Relaxed structures from a DFT study of an N vacancy near the interface of Si3N4 on the polar faces of Al0.25Ga0.75N

They can include metastable forms and reference structures, such as a clean host or a free molecule. Learned potentials proposed many of the starting structures, and made any amorphous part.

A periodic cell (Al20Ga55H21N145Si50, charge -1), relaxed in r2SCAN:
291
Lattice="11.4786 0 0 -0.4415 11.4701 0 -0.3003 -0.2072 23.7841" pbc="T T T"
H 7.442 10.394 0.019
N 10.221 1.197 0.447
N 0.107 6.567 0.504
N 0.948 3.422 0.727
N 9.24 4.399 0.655
N 7.055 1.987 0.797
N 6.165 5.08 0.804
N 2.181 8.882 0.826
N 10.625 9.676 0.803
N 4.34 11.091 0.809
N 1.728 0.424 0.878
N 8.372 7.383 0.917
N 5.297 8.059 0.931
N 4.011 2.728 0.983
N 3.179 5.788 0.961
N 7.528 10.436 1.022
Ga 8.827 2.486 1.163
Al 0.449 1.656 1.265
Ga 11.071 4.764 1.257
Ga 1.847 7.023 1.34
Ga 10.216 7.83 1.297
Al 9.312 10.985 1.307
Ga 6.588 0.29 1.417
Ga 7.935 5.58 1.443
Al 0.907 10.195 1.375
Ga 3.433 0.916 1.463
Ga 5.828 3.228 1.451
Ga 2.689 4.077 1.515
Al 4.831 6.287 1.478
Ga 7.051 8.644 1.529
Ga 3.951 9.336 1.501
N 0.415 1.741 3.222
N 8.849 2.507 3.235
N 11.045 4.807 3.22
N 9.287 10.929 3.231
N 10.169 7.831 3.269
N 0.918 10.084 3.294
N 6.577 0.207 3.374
N 3.536 0.955 3.409
N 5.746 3.334 3.406
N 2.64 4.058 3.447
N 7.895 5.55 3.371
N 4.88 6.334 3.396
N 1.79 7.108 3.352
N 7.003 8.615 3.446
N 3.945 9.32 3.428
Ga 1.727 0.448 3.911
Ga 10.155 1.243 3.913
Ga 7.074 2.011 3.93
Ga 0.856 3.499 3.938
Ga 9.278 4.274 3.905
Al 3.095 5.835 3.931
Ga 0.021 6.572 3.939
Ga 10.605 9.64 3.905
Ga 3.976 2.754 3.995
Al 6.158 5.069 3.988
Ga 8.394 7.346 3.96
Al 5.271 8.085 4.014
Al 2.181 8.853 3.978
Ga 7.51 10.436 3.958
Ga 4.395 11.144 4.034
N 1.729 0.458 5.888
N 10.14 1.223 5.88
N 7.033 1.953 5.909
N 3.941 2.75 5.94
N 0.813 3.536 5.905
N 9.3 4.297 5.877
N 6.151 5.05 5.872
N 3.039 5.848 5.856
N 0.008 6.544 5.91
N 8.378 7.362 5.903
N 5.232 8.133 5.895
N 2.198 8.85 5.887
N 10.578 9.646 5.865
N 7.462 10.455 5.917
N 4.408 11.128 5.989
Al 6.586 0.211 6.528
Ga 0.42 1.735 6.55
Ga 8.807 2.498 6.498
Ga 5.716 3.259 6.53
Ga 2.606 4.049 6.511
Al 11.022 4.795 6.505
Ga 7.925 5.556 6.484
Ga 4.814 6.323 6.517
Al 1.751 7.093 6.478
Ga 10.157 7.866 6.511
Ga 7.018 8.644 6.497
Al 3.926 9.365 6.516
Ga 0.866 10.143 6.539
Ga 9.252 10.913 6.527
Ga 3.49 0.963 6.557
N 6.559 0.213 8.434
N 8.783 2.501 8.447
N 11.016 4.788 8.406
N 7.853 5.552 8.425
N 1.743 7.095 8.372
N 6.966 8.624 8.445
N 3.94 9.327 8.409
N 3.444 1 8.523
N 0.439 1.699 8.525
N 5.656 3.283 8.492
N 2.632 4.005 8.478
N 4.849 6.315 8.478
N 10.13 7.908 8.459
N 0.867 10.191 8.515
N 9.234 10.912 8.486
Ga 9.223 4.309 9.02
Al 6.13 5.032 9.045
Ga -0.021 6.6 9.02
Ga 8.337 7.359 9.004
Al 5.24 8.09 9.025
Ga 10.108 1.232 9.104
Ga 7.003 1.996 9.088
Al 3.92 2.757 9.098
Ga 0.862 3.516 9.126
Ga 3.038 5.814 9.084
Ga 2.17 8.856 9.106
Ga 7.449 10.407 9.08
Ga 4.329 11.133 9.06
Al 1.738 0.452 9.162
Ga 10.579 9.69 9.181
N 9.2 4.312 10.944
N 6.135 5.002 10.941
N -0.017 6.641 10.944
N 8.346 7.383 10.915
N 5.21 8.086 10.912
N 3.909 2.766 11
N 2.966 5.841 11.034
N 7.432 10.411 11.044
N 4.267 11.048 11.002
N 1.693 0.453 11.086
N 10.073 1.293 11.052
N 7.043 1.979 11.063
N 0.822 3.494 11.127
N 2.179 8.806 11.074
N 10.561 9.755 11.204
Ga 10.97 4.865 11.527
Ga 6.465 0.167 11.597
Al 0.358 1.704 11.649
Al 8.789 2.578 11.574
Ga 5.675 3.231 11.634
Ga 7.866 5.622 11.575
Ga 4.785 6.269 11.554
Ga 10.097 7.902 11.6
Ga 6.981 8.595 11.558
Al 3.926 9.266 11.602
Ga 3.479 0.969 11.706
Al 1.667 7.071 11.674
Ga 2.604 4.056 11.784
Ga 9.129 11.025 11.757
Ga 0.944 10.119 11.867
H 0.237 1.501 13.225
H 3.706 1.128 13.286
N 6.066 0.011 13.427
N 8.919 2.948 13.378
N 10.774 5.204 13.449
N 6.949 8.281 13.443
N 8.056 5.774 13.491
N 4.985 6.106 13.455
N 1.367 7.162 13.541
N 9.965 7.822 13.491
N 4.031 8.695 13.547
N 5.549 3.146 13.733
N 2.926 4.274 13.661
N 8.987 -0.001 13.803
N 1.552 9.844 13.811
H -0.04 4.538 13.88
Si 9.127 4.568 13.931
H 4.238 9.628 13.944
H 6.519 3.396 13.963
Si 8.365 7.421 14.005
Si 5.457 7.621 14.04
Si -0.24 6.847 14.113
Si 4.525 4.658 14.222
H 0.414 2.647 14.298
Si 2.353 8.353 14.315
H 9.29 10.979 14.358
Si 5.569 1.345 14.456
Si 6.924 11.19 14.498
Si 8.805 1.727 14.561
N 0.516 3.391 14.999
N 7.228 1.394 15.149
Si 2.137 3.9 15.124
Si 0.863 10.605 15.109
N 1.49 0.805 15.398
N 10.633 10.642 15.512
N 9.17 4.317 15.597
N 10.068 1.835 15.746
N 3.322 2.734 15.72
N 5.638 7.669 15.748
N 8.417 7.866 15.709
N 4.616 0.47 15.777
N 6.548 10.191 15.807
N -0.425 6.795 15.859
Si 10.583 3.454 16.032
N 4.663 4.833 15.956
N 2.763 8.059 15.999
Si -0.146 0.798 16.13
Si 2.981 1.177 16.175
H 9.007 5.107 16.207
N 1.907 5.264 16.236
Si 6.985 8.593 16.302
Si 9.76 7.583 16.741
Si 4.318 7.938 16.746
N 1.234 10.013 16.746
Si 5.213 10.874 16.798
Si 4.481 3.347 16.859
H 6.363 2.066 16.98
Si 0.456 5.756 17.003
Si 3.39 5.395 17.064
Si -0.418 10.19 17.14
N 4.188 9.583 17.397
N 11.036 4.216 17.467
Si 2.455 9.173 17.477
N 5.626 2.373 17.619
H 6.768 6.039 17.651
N -0.199 0.305 17.844
N 2.568 1.333 17.837
N 10.245 8.912 17.781
N 9.35 6.431 17.925
N 4.002 6.712 17.943
N 6.991 8.76 18.01
N 6.747 0.123 18.071
N 3.418 3.998 18.058
H 1.951 0.625 18.211
N 0.556 6.764 18.43
H 8.595 2.181 18.54
Si 7.87 5.996 18.625
Si 7.271 10.348 18.745
N 9.565 2.206 18.836
Si 2.623 2.724 18.841
Si 9.989 3.883 18.9
Si 5.828 1.296 19.068
Si 10.242 0.68 19.211
N 8.296 4.442 19.193
Si 10.517 6.514 19.214
N 2.032 8.888 19.215
N 8.882 10.653 19.301
Si 10.032 9.292 19.484
Si 6.411 8.115 19.581
Si 4.207 6.279 19.674
N 1.233 3.021 19.844
Si 1.551 7.282 19.795
N 4.858 -0.009 19.881
N 10.876 4.981 19.914
N 5.352 4.932 20.003
N 3.745 2.361 20.064
N 2.506 5.863 20.09
N 7.442 6.867 20.069
N 4.801 7.924 20.138
N 9.844 7.765 20.165
N 6.534 9.743 20.178
N 6.361 2.514 20.264
Si 7.073 4.093 20.33
Si 1.064 4.652 20.422
N 1.996 0.405 20.522
N -0.123 9.901 20.451
Si 1.609 10.128 20.478
Si 4.871 3.413 20.655
Si 4.674 9.75 20.678
Si 3.648 0.807 20.753
N 10.786 0.9 20.903
H -0.511 10.73 20.93
Si 0.849 1.667 20.997
Si 8.65 7.322 21.321
N 0.66 7.3 21.402
H 0.068 8.13 21.395
N 3.037 9.931 21.561
Si 7.15 10.019 21.789
N 8.243 0.165 22.036
N 7.241 4.561 22.02
N 9.44 2.918 22.094
N 0.815 4.693 22.134
Si 9.599 1.291 22.249
N 9.544 5.99 22.202
N 8.1 8.671 22.177
H 7.43 0.75 22.255
N 4.619 3.707 22.326
N 5.428 10.109 22.279
N 3.994 1.008 22.425
Si -0.158 6.104 22.479
H 5.283 6.258 22.495
Si 8.851 4.362 22.634
Si 1.229 3.148 22.824
Si 5.75 4.896 22.831
Si 3.994 10.864 22.843
Si 3.557 2.572 23.045
H 1.968 8.667 23.589
H 10.28 9.464 23.562
H 8 7.338 23.689
H 5.017 7.906 23.694

A periodic cell (Al20Ga55H21N145Si50, charge -1), relaxed in r2SCAN:
291
Lattice="11.4786 0 0 -0.4415 11.4701 0 -0.3003 -0.2072 23.7841" pbc="T T T"
H 7.251 10.342 0.024
N 10.176 1.191 0.457
N 0.048 6.611 0.537
N 0.736 3.453 0.714
N 9.168 4.425 0.692
N 7.009 1.986 0.8
N 3.886 2.714 0.831
N 6.1 5.051 0.769
N 2.132 8.895 0.827
N 10.569 9.68 0.805
N 4.322 11.067 0.803
N 1.659 0.425 0.869
N 3.103 5.801 0.938
N 8.308 7.381 0.917
N 5.243 8.04 0.917
N 7.466 10.424 1.008
Ga 8.759 2.498 1.223
Al 0.4 1.661 1.296
Ga 2.568 4.064 1.344
Ga 10.98 4.833 1.35
Ga 10.15 7.85 1.313
Al 9.246 10.968 1.295
Ga 6.542 0.289 1.43
Ga 3.382 0.914 1.4
Ga 5.704 3.2 1.382
Al 4.764 6.266 1.444
Ga 1.794 7.043 1.353
Al 0.852 10.197 1.372
Ga 7.839 5.585 1.452
Ga 6.986 8.636 1.536
Ga 3.903 9.326 1.499
N 0.363 1.741 3.231
N 8.8 2.514 3.249
N 9.23 10.932 3.221
N 2.57 4.048 3.343
N 10.979 4.83 3.275
N 10.109 7.839 3.28
N 0.868 10.083 3.292
N 6.532 0.208 3.378
N 3.491 0.952 3.363
N 5.675 3.327 3.356
N 7.831 5.551 3.375
N 4.826 6.327 3.368
N 1.737 7.113 3.356
N 6.949 8.612 3.449
N 3.898 9.317 3.425
Ga 1.69 0.447 3.898
Ga 10.105 1.239 3.92
Ga 7.005 2.019 3.919
Ga 3.902 2.76 3.947
Ga 0.816 3.505 3.929
Ga 9.214 4.284 3.93
Al 3.038 5.814 3.884
Ga 10.555 9.648 3.906
Al 6.091 5.057 3.969
Ga -0.028 6.595 3.963
Ga 8.338 7.346 3.969
Al 5.216 8.074 4.008
Al 2.136 8.855 3.978
Ga 7.459 10.434 3.961
Ga 4.343 11.146 4.02
N 2.997 5.836 5.826
N 1.694 0.457 5.877
N 10.1 1.223 5.881
N 6.99 1.957 5.898
N 3.895 2.749 5.905
N 0.777 3.537 5.896
N 9.257 4.298 5.889
N 6.108 5.043 5.857
N -0.03 6.551 5.923
N 8.338 7.36 5.908
N 5.192 8.127 5.89
N 2.162 8.849 5.885
N 10.539 9.648 5.865
N 7.424 10.453 5.917
N 4.369 11.128 5.978
Al 6.548 0.212 6.521
Ga 3.454 0.966 6.546
Ga 0.386 1.735 6.542
Ga 8.764 2.497 6.5
Ga 5.667 3.256 6.518
Ga 2.57 4.046 6.502
Al 10.987 4.795 6.505
Ga 7.877 5.555 6.487
Ga 4.769 6.315 6.505
Al 1.722 7.088 6.472
Ga 10.118 7.87 6.517
Ga 6.977 8.641 6.498
Al 3.892 9.364 6.512
Ga 0.832 10.143 6.535
Ga 9.214 10.913 6.531
N 6.535 0.213 8.429
N 8.757 2.499 8.447
N 10.993 4.786 8.406
N 7.827 5.55 8.426
N 1.726 7.091 8.368
N 6.944 8.623 8.445
N 3.92 9.327 8.405
N 3.421 0.999 8.514
N 0.416 1.697 8.518
N 5.629 3.281 8.483
N 2.61 4.003 8.471
N 4.825 6.312 8.469
N 10.107 7.907 8.463
N 0.844 10.188 8.511
N 9.211 10.911 8.487
Ga 9.2 4.308 9.022
Al 6.105 5.029 9.044
Ga -0.039 6.598 9.018
Ga 8.315 7.356 9.008
Al 5.219 8.087 9.023
Ga 10.086 1.232 9.103
Ga 6.979 1.996 9.086
Al 3.897 2.754 9.095
Ga 0.842 3.513 9.124
Ga 3.019 5.81 9.083
Ga 2.151 8.854 9.104
Ga 7.425 10.407 9.081
Ga 4.308 11.133 9.059
Al 1.716 0.45 9.157
Ga 10.558 9.69 9.184
N 9.192 4.311 10.947
N 6.125 4.998 10.941
N -0.02 6.639 10.942
N 8.34 7.379 10.918
N 5.205 8.084 10.912
N 10.064 1.293 11.05
N 3.899 2.762 10.997
N 2.961 5.837 11.034
N 7.423 10.411 11.046
N 4.259 11.047 11.002
N 1.68 0.448 11.079
N 7.035 1.979 11.062
N 0.816 3.491 11.126
N 2.175 8.804 11.074
N 10.553 9.752 11.205
Ga 10.965 4.864 11.525
Ga 6.457 0.168 11.6
Al 0.35 1.701 11.647
Al 8.783 2.578 11.579
Ga 5.664 3.226 11.634
Ga 7.858 5.618 11.582
Ga 4.779 6.269 11.558
Ga 10.094 7.897 11.601
Ga 6.978 8.593 11.562
Al 3.923 9.265 11.605
Ga 3.465 0.964 11.709
Al 1.666 7.069 11.674
Ga 2.601 4.053 11.786
Ga 9.124 11.023 11.759
Ga 0.939 10.116 11.87
H 0.236 1.495 13.224
H 3.665 1.111 13.281
N 6.08 0.019 13.433
N 8.937 2.946 13.385
N 10.79 5.202 13.449
N 6.971 8.28 13.448
N 8.071 5.769 13.498
N 4.999 6.11 13.456
N 1.388 7.155 13.542
N 9.985 7.816 13.494
N 4.049 8.696 13.553
N 5.565 3.142 13.734
N 2.947 4.27 13.66
N 9.013 -0.005 13.804
N 1.56 9.835 13.818
H 6.538 3.392 13.948
H -0.021 4.534 13.874
Si 9.146 4.566 13.938
Si 8.388 7.416 14.013
Si 5.479 7.621 14.048
H 4.252 9.63 13.95
Si -0.218 6.843 14.117
Si 4.545 4.658 14.221
H 0.441 2.647 14.297
Si 2.373 8.347 14.323
H 9.312 10.971 14.358
Si 5.603 1.348 14.479
Si 6.947 11.188 14.495
Si 8.835 1.723 14.569
N 0.544 3.393 14.996
Si 2.165 3.895 15.127
Si 0.888 10.605 15.121
N 7.26 1.39 15.151
N 1.516 0.807 15.398
N 10.662 10.648 15.541
N 9.207 4.325 15.605
N 3.352 2.733 15.725
N 8.456 7.859 15.719
N 4.645 0.469 15.788
N 10.096 1.837 15.759
N 5.677 7.662 15.756
N 6.58 10.187 15.801
N -0.384 6.797 15.866
Si 10.615 3.456 16.034
N 4.691 4.837 15.952
N 2.792 8.05 16.006
Si -0.113 0.806 16.148
Si 3.006 1.177 16.181
H 9.042 5.115 16.215
N 1.946 5.257 16.24
Si 7.025 8.596 16.305
Si 4.351 7.93 16.748
Si 4.525 3.348 16.85
Si 9.807 7.594 16.753
N 1.276 10.018 16.757
Si 5.256 10.872 16.808
H 6.451 2.107 16.984
Si 0.506 5.761 17.009
Si 3.425 5.386 17.072
Si -0.372 10.205 17.166
N 4.23 9.572 17.387
N -0.386 4.202 17.471
Si 2.499 9.175 17.485
N 5.682 2.387 17.593
H 6.844 6.042 17.682
N 2.564 1.335 17.835
N 10.292 8.922 17.797
N -0.14 0.325 17.871
N 9.425 6.435 17.942
N 4.036 6.702 17.954
N 7.066 8.778 18.011
N 6.777 0.13 18.069
N 3.468 3.992 18.071
H 1.918 0.645 18.196
N 0.632 6.769 18.437
Si 7.953 6.003 18.651
Si 7.338 10.383 18.748
Si 2.712 2.697 18.862
Si 10.082 3.889 18.91
H 8.654 2.189 19.042
N 9.666 2.217 18.962
Si 5.793 1.31 19.059
N 8.391 4.454 19.223
Si 10.599 6.512 19.23
N 2.104 8.886 19.228
Si 10.37 0.685 19.301
N 8.959 10.677 19.342
Si 10.101 9.305 19.504
Si 6.498 8.13 19.572
Si 4.279 6.274 19.678
Si 1.618 7.291 19.813
N 4.92 -0.13 19.858
N 4.011 2.212 19.879
N 10.983 4.976 19.919
N 1.443 3.034 19.991
N 5.439 4.911 19.986
N 7.511 6.876 20.093
N 4.891 7.911 20.125
N 6.481 2.495 20.242
N 2.578 5.882 20.156
N 9.92 7.769 20.173
N 6.63 9.746 20.184
Si 7.129 4.087 20.303
Si 1.177 4.664 20.506
N -0.039 9.915 20.451
Si 1.702 10.116 20.511
N 2.111 0.392 20.613
Si 4.961 3.372 20.623
Si 4.754 9.701 20.685
Si 3.781 0.737 20.757
H -0.415 10.744 20.95
N 10.937 0.895 21.01
Si 1.088 1.721 21.227
Si 8.713 7.367 21.322
N 0.71 7.342 21.433
H 0.153 8.197 21.407
N 3.123 9.849 21.598
Si 7.247 10.057 21.782
N 8.306 0.252 22.013
N 7.314 4.43 22.031
N 0.754 4.753 22.197
N 9.554 6.026 22.217
N 8.226 8.734 22.182
H 7.488 0.804 22.298
Si 9.734 1.245 22.326
N 9.877 3.035 22.327
N 4.6 3.665 22.259
N 5.534 10.045 22.297
N 4.271 0.946 22.382
H 5.409 6.202 22.418
Si -0.154 6.191 22.505
Si 0.176 3.219 22.738
Si 8.893 4.429 22.697
Si 3.461 2.432 22.841
Si 5.761 4.815 22.794
Si 4.093 10.805 22.84
H 1.931 8.673 23.59
H 10.203 9.449 23.565
H 7.948 7.335 23.688
H 4.972 7.904 23.681

A periodic cell (Al20Ga55H21N145Si50, charge +3), relaxed in r2SCAN:
291
Lattice="11.4786 0 0 -0.4415 11.4701 0 -0.3003 -0.2072 23.7841" pbc="T T T"
H 7.217 10.43 0.003
N 10.119 1.199 0.409
N 0.07 6.598 0.531
N 6.671 2.075 0.612
N 0.786 3.433 0.681
N 9.176 4.422 0.656
N 1.652 0.437 0.849
N 6.166 5.11 0.805
N 2.123 8.883 0.826
N 10.567 9.702 0.791
N 4.282 11.037 0.798
N 4.044 2.698 0.893
N 3.139 5.798 0.93
N 8.332 7.431 0.907
N 5.251 8.07 0.906
N 7.429 10.496 0.988
Ga 8.679 2.523 1.126
Al 0.386 1.661 1.293
Ga 2.642 4.026 1.282
Ga 11.01 4.818 1.343
Ga 10.176 7.872 1.321
Al 9.23 10.969 1.295
Ga 6.459 0.286 1.446
Ga 3.362 0.918 1.419
Ga 1.8 7.035 1.37
Al 0.851 10.202 1.373
Ga 7.906 5.647 1.475
Al 4.802 6.315 1.453
Ga 6.991 8.676 1.53
Ga 3.883 9.307 1.527
Ga 5.712 3.413 1.693
N 8.723 2.506 3.136
N 0.344 1.747 3.21
N 9.218 10.936 3.205
N 2.59 4.046 3.294
N 10.977 4.82 3.254
N 1.747 7.103 3.348
N 10.122 7.847 3.274
N 0.868 10.09 3.284
N 6.513 0.245 3.359
N 3.475 0.96 3.369
N 7.844 5.574 3.382
N 4.832 6.338 3.367
N 6.949 8.632 3.436
N 3.893 9.325 3.435
N 5.693 3.364 3.532
Ga 1.672 0.448 3.915
Ga 10.08 1.248 3.887
Ga 0.825 3.509 3.915
Ga 9.207 4.279 3.91
Al 3.046 5.811 3.903
Ga 10.556 9.659 3.911
Ga 7.01 2.008 4.003
Ga 3.869 2.755 3.999
Al 6.115 5.125 4.049
Ga -0.029 6.592 3.964
Ga 8.351 7.375 3.98
Al 5.218 8.094 4.021
Al 2.13 8.858 3.989
Ga 7.451 10.447 3.963
Ga 4.323 11.154 4.04
N 10.088 1.24 5.845
N 3 5.836 5.829
N 1.688 0.464 5.879
N 6.992 1.959 5.934
N 3.888 2.756 5.932
N 0.784 3.542 5.877
N 9.254 4.291 5.863
N 6.114 5.072 5.907
N -0.031 6.553 5.914
N 8.342 7.373 5.909
N 5.191 8.136 5.894
N 2.156 8.852 5.887
N 10.537 9.66 5.861
N 7.415 10.466 5.908
N 4.364 11.138 5.982
Al 6.542 0.211 6.546
Ga 0.378 1.743 6.535
Ga 8.772 2.504 6.519
Ga 5.664 3.272 6.541
Ga 2.563 4.054 6.525
Al 10.987 4.796 6.494
Ga 7.895 5.568 6.502
Ga 4.763 6.335 6.533
Al 1.719 7.09 6.477
Ga 10.122 7.88 6.518
Ga 6.978 8.65 6.505
Al 3.887 9.369 6.52
Ga 0.828 10.149 6.543
Ga 9.21 10.926 6.521
Ga 3.445 0.968 6.566
N 6.533 0.213 8.443
N 10.992 4.787 8.397
N 7.836 5.555 8.434
N 1.726 7.092 8.371
N 6.944 8.627 8.446
N 3.918 9.331 8.411
N 3.42 1.005 8.528
N 0.414 1.702 8.513
N 8.76 2.503 8.456
N 5.628 3.285 8.498
N 2.608 4.008 8.486
N 4.82 6.319 8.488
N 10.11 7.912 8.461
N 0.846 10.196 8.517
N 9.212 10.92 8.476
Ga 9.205 4.311 9.024
Al 6.109 5.036 9.041
Ga -0.041 6.6 9.011
Ga 8.318 7.365 9.005
Al 5.22 8.095 9.028
Ga 10.09 1.235 9.105
Ga 6.981 1.997 9.088
Al 3.896 2.758 9.101
Ga 0.837 3.515 9.122
Ga 3.016 5.815 9.089
Ga 2.149 8.856 9.1
Ga 7.431 10.408 9.075
Ga 4.304 11.134 9.062
Al 1.715 0.458 9.162
Ga 10.557 9.695 9.171
N 6.129 5.002 10.944
N -0.021 6.64 10.941
N 8.34 7.384 10.919
N 5.206 8.084 10.92
N 3.901 2.765 11.015
N 9.194 4.31 10.95
N 7.432 10.407 11.039
N 4.258 11.047 11.009
N 1.693 0.461 11.104
N 10.071 1.295 11.055
N 7.036 1.975 11.066
N 0.818 3.496 11.135
N 2.965 5.837 11.052
N 2.172 8.803 11.075
N 10.555 9.754 11.201
Ga 10.963 4.866 11.515
Ga 4.787 6.269 11.545
Ga 6.467 0.158 11.575
Al 8.783 2.575 11.574
Ga 5.677 3.231 11.618
Ga 7.864 5.621 11.559
Ga 10.095 7.902 11.582
Ga 6.979 8.598 11.554
Al 3.92 9.264 11.595
Ga 3.485 0.966 11.701
Al 0.35 1.709 11.659
Al 1.662 7.071 11.661
Ga 9.129 11.024 11.742
Ga 2.602 4.052 11.765
Ga 0.935 10.118 11.843
H 0.234 1.52 13.244
H 3.826 1.154 13.307
N 6.086 -0.026 13.413
N 8.914 2.946 13.386
N 10.774 5.201 13.446
N 8.059 5.779 13.489
N 5.005 6.093 13.465
N 1.389 7.139 13.549
N 9.975 7.802 13.485
N 6.957 8.286 13.451
N 4.04 8.68 13.558
N 5.571 3.134 13.743
N 2.971 4.266 13.695
N 9.006 -0.007 13.803
N 1.558 9.823 13.815
H -0.039 4.529 13.859
Si 9.131 4.562 13.93
H 4.249 9.617 13.945
H 6.551 3.356 13.955
Si 8.373 7.425 14.005
Si 5.471 7.625 14.045
Si -0.228 6.829 14.111
Si 4.595 4.635 14.243
H 0.437 2.66 14.287
Si 2.37 8.344 14.31
H 9.311 10.969 14.346
Si 5.557 1.314 14.406
Si 6.945 11.167 14.482
Si 8.813 1.713 14.555
N 0.532 3.4 15.001
N 7.224 1.367 15.126
Si 0.882 10.603 15.108
Si 2.137 3.918 15.156
N 1.512 0.806 15.403
N 10.655 10.647 15.521
N 9.184 4.333 15.602
N 8.448 7.86 15.711
N 4.625 0.468 15.771
N 10.07 1.841 15.762
N 3.31 2.754 15.76
N 5.665 7.644 15.758
N 6.56 10.17 15.794
N -0.387 6.798 15.865
Si 10.592 3.462 16.023
N 4.714 4.818 15.977
N 2.791 8.045 16.013
Si -0.133 0.807 16.125
Si 2.999 1.164 16.179
H 9.027 5.133 16.201
N 1.949 5.271 16.262
Si 7.013 8.578 16.297
Si 9.796 7.591 16.738
N 1.27 10.022 16.748
Si 4.352 7.916 16.758
Si 5.245 10.87 16.776
Si 4.529 3.341 16.873
H 6.387 2.037 16.958
Si 0.485 5.766 17.008
Si 3.436 5.383 17.084
Si -0.381 10.2 17.142
N 4.21 9.575 17.377
N 11.072 4.215 17.462
Si 2.479 9.175 17.485
N 5.652 2.333 17.609
H 6.802 6.056 17.694
N 10.295 8.913 17.781
N -0.153 0.319 17.854
N 2.59 1.323 17.856
N 9.402 6.445 17.938
N 6.788 0.1 18.05
N 4.039 6.697 17.965
N 7.042 8.748 18.008
H 1.851 0.687 18.142
N 3.472 3.986 18.083
H 8.725 2.164 18.42
N 0.614 6.76 18.449
Si 7.929 6.008 18.639
Si 7.328 10.34 18.728
N 9.611 2.21 18.919
Si 2.686 2.706 18.872
Si 10.045 3.888 18.885
Si 5.866 1.255 19.046
Si 10.298 0.677 19.234
N 8.354 4.441 19.174
Si 10.57 6.521 19.22
N 2.09 8.889 19.224
N 8.935 10.655 19.302
Si 10.091 9.306 19.473
Si 6.479 8.111 19.577
Si 4.262 6.263 19.688
Si 1.607 7.291 19.811
N 4.903 -0.067 19.861
N 1.329 3.022 19.915
N 10.94 4.977 19.91
N 5.41 4.898 20.043
N 3.843 2.317 20.057
N 2.555 5.863 20.137
N 7.51 6.872 20.103
N 4.872 7.9 20.131
N 6.447 2.462 20.243
N 9.913 7.781 20.169
N 6.599 9.744 20.172
Si 7.135 4.055 20.285
N -0.053 9.927 20.424
Si 1.14 4.665 20.465
Si 1.678 10.124 20.505
N 2.093 0.409 20.673
Si 4.951 3.363 20.673
Si 4.743 9.702 20.663
Si 3.763 0.787 20.791
N 10.849 0.904 20.944
H -0.454 10.718 20.95
Si 0.937 1.673 21.046
Si 8.715 7.378 21.326
N 0.713 7.35 21.423
H 0.149 8.2 21.405
N 3.102 9.864 21.57
H 7.455 0.873 21.753
Si 7.222 10.044 21.776
N 8.255 0.264 21.952
N 7.398 4.414 22
N 0.772 4.745 22.165
N 9.592 6.042 22.208
N 8.226 8.748 22.176
Si 9.677 1.243 22.304
N 9.952 3.026 22.304
N 5.511 9.995 22.285
N 4.317 0.882 22.409
N 4.846 3.574 22.37
H 5.477 6.202 22.415
Si -0.125 6.201 22.51
Si 0.235 3.212 22.725
Si 8.964 4.443 22.667
Si 5.899 4.85 22.822
Si 4.066 10.702 22.845
Si 4.82 2.175 23.336
H 1.922 8.652 23.591
H 10.207 9.463 23.551
H 7.972 7.381 23.679
H 4.971 7.941 23.67
